Relaxed structures from a DFT study of gaseous Ga(OAc)2; name: bis(acetato)gallium

They can include metastable forms and fragments. An ion may have rearranged or come apart. Learned potentials proposed many of the starting structures.

The neutral form of Ga(OAc)2 (4 C, 1 Ga, 6 H and 4 O atoms, doublet), relaxed in ωB97X-D3(BJ):
15
pbc="F F F"
Ga -1.538 -0.322 -0.387
O -1.432 1.772 -0.074
C -0.514 1.772 -0.938
C 0.213 3.023 -1.334
O -0.193 0.651 -1.476
H 0.262 3.089 -2.43
H -0.278 3.908 -0.912
H 1.245 2.959 -0.958
O -0.586 -0.815 1.284
C -0.175 -1.917 0.769
C 0.707 -2.831 1.567
O -0.518 -2.179 -0.416
H 0.787 -3.811 1.083
H 0.315 -2.927 2.589
H 1.706 -2.373 1.633

The cation of Ga(OAc)2 (4 C, 1 Ga, 6 H and 4 O atoms, charge +1, singlet), relaxed in ωB97X-D3(BJ):
15
pbc="F F F"
Ga 0.011 -0.01 -0.022
O -0.941 1.637 -0.037
C -0.194 2.013 -1.02
C -0.308 3.345 -1.653
O 0.681 1.136 -1.383
H 0.035 3.303 -2.695
H -1.336 3.719 -1.572
H 0.356 4.028 -1.095
O 0.856 -0.991 1.371
C 0.203 -2.033 0.978
C 0.302 -3.346 1.653
O -0.567 -1.821 -0.036
H 0.118 -4.157 0.937
H -0.49 -3.376 2.422
H 1.274 -3.448 2.151

The anion of Ga(OAc)2 (4 C, 1 Ga, 6 H and 4 O atoms, charge -1, singlet), relaxed in ωB97X-D3(BJ):
15
pbc="F F F"
Ga 1.798 1.179 0.067
O -0.007 2.034 -0.706
C -0.481 1.016 -1.314
C -1.856 1.166 -1.95
O 0.118 -0.079 -1.377
H -1.985 2.177 -2.365
H -2.614 1.025 -1.162
H -2.011 0.404 -2.727
O 0.773 0.541 1.64
C 0.689 -0.649 2.155
C 1.236 -1.783 1.288
O 0.203 -0.89 3.259
H 2.308 -1.612 1.091
H 0.724 -1.777 0.313
H 1.105 -2.752 1.789
